Relaxed structures from a DFT study of these cases:
- HfCl4 adsorbed on a full inhibitor layer of pyridine (bound by pyridine → C5H4N* + ½ H2; 4.6 per nm²) on bare Mo(110)
- the reaction [C5H4N]* + HfCl4 → Cl* + [C5H4N]HfCl3* at a full inhibitor layer of pyridine (bound by pyridine → C5H4N* + ½ H2; 4.6 per nm²) on bare Mo(110)
- the reaction HfCl4 → HfCl3* + Cl* at a full inhibitor layer of pyridine (bound by pyridine → C5H4N* + ½ H2; 4.6 per nm²) on bare Mo(110)
- HfCl4 adsorbed on a full inhibitor layer of pyridine (bound by pyridine → C5H4N* + ½ H2; 4.6 per nm²), less one molecule per cell, on bare Mo(110)
- the reaction HfCl4 → HfCl3* + Cl* at a full inhibitor layer of pyridine (bound by pyridine → C5H4N* + ½ H2; 4.6 per nm²), less one molecule per cell, on bare Mo(110)

They can include metastable forms and reference structures, such as a clean host or a free molecule. Learned potentials proposed many of the starting structures, and made any amorphous part.

A slab (C30H24Mo88N6), relaxed in r2SCAN+rVV10 with the first 44 atoms held:
148
Lattice="12.9631 0 0 -6.1003 11.8623 0 0 0 25" pbc="T T F"
Mo 6.482 0 6
Mo 9.15 0.539 6
Mo 11.819 1.078 6
Mo 1.525 1.618 6
Mo 4.194 2.157 6
Mo 6.863 2.696 6
Mo 9.532 3.235 6
Mo -0.762 3.774 6
Mo 1.906 4.314 6
Mo 4.575 4.853 6
Mo 7.244 5.392 6
Mo -3.05 5.931 6
Mo -0.381 6.47 6
Mo 2.288 7.01 6
Mo 4.957 7.549 6
Mo 7.625 8.088 6
Mo -2.669 8.627 6
Mo 0 9.166 6
Mo 2.669 9.706 6
Mo 5.338 10.245 6
Mo -4.957 10.784 6
Mo -2.288 11.323 6
Mo 0 0 8.223
Mo 2.669 0.539 8.223
Mo 5.338 1.078 8.223
Mo 8.007 1.618 8.223
Mo 10.676 2.157 8.223
Mo 0.381 2.696 8.223
Mo 3.05 3.235 8.223
Mo 5.719 3.774 8.223
Mo 8.388 4.314 8.223
Mo -1.906 4.853 8.223
Mo 0.763 5.392 8.223
Mo 3.431 5.931 8.223
Mo 6.1 6.47 8.223
Mo 8.769 7.01 8.223
Mo -1.525 7.549 8.223
Mo 1.144 8.088 8.223
Mo 3.813 8.627 8.223
Mo 6.482 9.166 8.223
Mo -3.813 9.706 8.223
Mo -1.144 10.245 8.223
Mo 1.525 10.784 8.223
Mo 4.194 11.323 8.223
Mo 6.448 0.013 10.42
Mo 1.54 1.599 10.448
Mo 4.173 2.169 10.44
Mo 6.879 2.687 10.439
Mo 4.576 4.854 10.45
Mo 9.892 5.965 10.419
Mo 4.971 7.527 10.446
Mo 7.607 8.114 10.449
Mo -2.653 8.619 10.447
Mo 9.144 0.529 10.49
Mo 11.806 1.097 10.464
Mo 9.542 3.251 10.477
Mo -0.749 3.77 10.456
Mo 1.9 4.314 10.478
Mo 7.253 5.396 10.465
Mo -0.391 6.463 10.493
Mo 2.268 7.016 10.466
Mo 0.01 9.179 10.489
Mo 2.673 9.683 10.459
Mo 5.336 10.258 10.475
Mo -4.956 10.789 10.454
Mo -2.292 11.311 10.471
Mo 12.93 0.001 12.633
Mo 2.647 0.567 12.608
Mo 5.324 1.058 12.586
Mo 8.01 1.619 12.625
Mo 10.676 2.112 12.635
Mo 0.368 2.732 12.602
Mo 3.117 3.211 12.625
Mo 5.76 3.77 12.591
Mo 8.391 4.292 12.615
Mo 3.417 5.866 12.627
Mo 6.076 6.493 12.608
Mo 8.77 7.017 12.604
Mo -1.528 7.542 12.647
Mo 3.802 8.671 12.592
Mo 6.497 9.16 12.627
Mo -3.803 9.71 12.63
Mo -1.117 10.216 12.628
Mo 4.225 11.331 12.648
Mo -1.939 4.843 12.655
Mo 0.833 5.418 12.713
Mo 1.151 8.001 12.696
Mo 1.546 10.832 12.681
C 6.865 0.569 14.235
C -1.124 3.61 14.22
C 2.83 10.056 14.248
C 7.493 10.347 14.232
C 4.237 4.259 14.253
N 5.012 5.462 14.267
N 9.265 5.529 14.258
C -2.562 6.397 14.251
N -4.359 11.245 14.263
N -0.137 11.325 14.273
N 0.188 4.136 14.379
N 2.4 8.701 14.371
H 10.259 2.518 15.226
C 11.282 2.879 15.317
H 3.731 11.709 15.322
H 3.116 0.43 15.43
H 7.819 4.537 15.389
H 5.976 6.922 15.401
H -1.231 9.991 15.448
C 3.457 10.658 15.385
C 7.215 1.16 15.491
H 7.86 2.034 15.465
H 3.509 2.672 15.512
C 4.054 3.61 15.515
C 8.7 5.168 15.469
C 5.437 5.982 15.476
C -2.058 6.811 15.526
H -1.175 7.444 15.526
C 2.65 8.023 15.542
H 6.114 9.25 15.474
C 6.985 9.899 15.492
C -0.56 10.843 15.503
C -3.835 11.622 15.489
C 0.825 3.994 15.586
H 2.295 6.998 15.556
H 1.782 4.494 15.659
C -0.99 2.704 16.49
C 3.669 9.957 16.544
C 0.284 3.3 16.631
C 3.256 8.605 16.618
C 6.766 0.672 16.683
C 4.542 4.118 16.688
C 5.24 5.351 16.664
C 9.199 5.57 16.666
C -2.622 6.411 16.702
C 7.525 10.292 16.681
C -4.331 11.181 16.673
C -0.186 11.399 16.683
H 11.534 2.146 17.309
H 4.143 10.436 17.393
H 3.405 8.02 17.517
H 7.049 1.146 17.616
H 0.837 3.23 17.559
H 4.404 3.581 17.619
H 8.708 5.246 17.575
H 5.627 5.8 17.57
H 7.112 9.939 17.619
H -0.557 10.972 17.606
H -3.871 11.517 17.593
H -2.206 6.73 17.65

A slab (C30Cl4H24HfMo88N6), relaxed in r2SCAN+rVV10 with the first 44 atoms held:
153
Lattice="12.9631 0 0 -6.1003 11.8623 0 0 0 27.5" pbc="T T F"
Mo 6.482 0 6
Mo 9.15 0.539 6
Mo 11.819 1.078 6
Mo 1.525 1.618 6
Mo 4.194 2.157 6
Mo 6.863 2.696 6
Mo 9.532 3.235 6
Mo -0.762 3.774 6
Mo 1.906 4.314 6
Mo 4.575 4.853 6
Mo 7.244 5.392 6
Mo -3.05 5.931 6
Mo -0.381 6.47 6
Mo 2.288 7.01 6
Mo 4.957 7.549 6
Mo 7.625 8.088 6
Mo -2.669 8.627 6
Mo 0 9.166 6
Mo 2.669 9.706 6
Mo 5.338 10.245 6
Mo -4.957 10.784 6
Mo -2.288 11.323 6
Mo 0 0 8.223
Mo 2.669 0.539 8.223
Mo 5.338 1.078 8.223
Mo 8.007 1.618 8.223
Mo 10.676 2.157 8.223
Mo 0.381 2.696 8.223
Mo 3.05 3.235 8.223
Mo 5.719 3.774 8.223
Mo 8.388 4.314 8.223
Mo -1.906 4.853 8.223
Mo 0.763 5.392 8.223
Mo 3.431 5.931 8.223
Mo 6.1 6.47 8.223
Mo 8.769 7.01 8.223
Mo -1.525 7.549 8.223
Mo 1.144 8.088 8.223
Mo 3.813 8.627 8.223
Mo 6.482 9.166 8.223
Mo -3.813 9.706 8.223
Mo -1.144 10.245 8.223
Mo 1.525 10.784 8.223
Mo 4.194 11.323 8.223
Mo 6.447 0.018 10.415
Mo 11.794 1.084 10.443
Mo 1.523 1.592 10.437
Mo 4.166 2.158 10.44
Mo 6.881 2.692 10.447
Mo 9.888 5.967 10.426
Mo 7.591 8.109 10.447
Mo 2.667 9.689 10.449
Mo -4.932 10.803 10.446
Mo 9.142 0.535 10.487
Mo 9.535 3.251 10.481
Mo -0.75 3.762 10.454
Mo 1.9 4.312 10.464
Mo 4.592 4.856 10.461
Mo 7.249 5.385 10.474
Mo -0.39 6.465 10.475
Mo 2.286 7.018 10.477
Mo 4.973 7.523 10.468
Mo -2.661 8.636 10.458
Mo 0.021 9.179 10.477
Mo 5.321 10.252 10.475
Mo -2.28 11.301 10.456
Mo 6.543 9.262 12.533
Mo 5.331 1.053 12.583
Mo 7.992 1.629 12.629
Mo 10.649 2.115 12.646
Mo 0.352 2.712 12.58
Mo 3.095 3.2 12.585
Mo 5.766 3.809 12.6
Mo -1.94 4.814 12.625
Mo 3.357 5.841 12.626
Mo 8.79 7.011 12.572
Mo -1.469 7.516 12.631
Mo -3.772 9.693 12.648
Mo -1.111 10.224 12.619
Mo 4.236 11.364 12.625
Mo 2.684 0.583 12.667
Mo 8.408 4.332 12.673
Mo 0.811 5.388 12.7
Mo 6.01 6.48 12.726
Mo 1.163 8.006 12.674
Mo 3.787 8.622 12.675
Mo 1.55 10.831 12.66
Mo 6.845 11.848 12.687
C -2.532 6.454 14.145
C 6.825 0.59 14.24
C -1.167 3.567 14.205
C 4.099 4.277 14.207
N 9.338 5.608 14.27
C 2.758 10.051 14.269
N -0.08 11.274 14.278
N 0.112 4.155 14.383
N 5.139 5.218 14.364
N 2.284 8.72 14.412
Cl 5.563 8.289 14.531
C 0.813 0.261 14.668
N 2.155 0.498 14.759
H 10.225 2.435 15.18
H 2.91 2.786 15.206
Cl -4.186 9.211 15.206
C 11.24 2.822 15.286
C 3.695 3.523 15.346
H -1.162 7.69 15.318
H 3.66 11.704 15.333
C -1.963 6.955 15.41
C 3.357 10.662 15.412
C 7.159 1.185 15.498
H 7.69 2.133 15.473
H -1.034 9.837 15.461
C -0.408 10.722 15.505
C 0.687 4.104 15.626
C 5.626 5.426 15.64
C 2.4 8.082 15.622
H 1.586 4.695 15.741
C 8.908 5.47 15.671
H 6.369 6.201 15.732
H 1.978 7.083 15.652
H 8.006 4.876 15.76
H 5.926 11.616 15.806
C 2.802 0.493 15.933
H 3.866 0.694 15.897
C -5.98 11.846 15.859
C -1.049 2.677 16.473
C -1.893 6.037 16.518
C 4.248 3.705 16.581
C 3.491 9.986 16.596
C 6.824 0.609 16.69
C 0.166 3.37 16.655
C 5.226 4.712 16.728
C 9.934 5.251 16.665
C 2.988 8.668 16.706
C -0.013 11.261 16.689
Hf -3.707 7.548 16.861
C 2.147 0.231 17.122
C -5.319 11.819 17.077
H -1.072 6.022 17.223
H 11.484 2.104 17.285
H 3.932 3.099 17.423
H 9.802 4.562 17.491
H 3.945 10.465 17.456
H 7.097 1.083 17.626
H 0.681 3.357 17.607
H 3.053 8.12 17.637
H -0.309 10.77 17.607
H 5.674 4.941 17.686
H -5.857 11.576 17.987
H 2.704 0.205 18.05
Cl 7.273 7.22 18.142
Cl -2.253 8.656 18.387
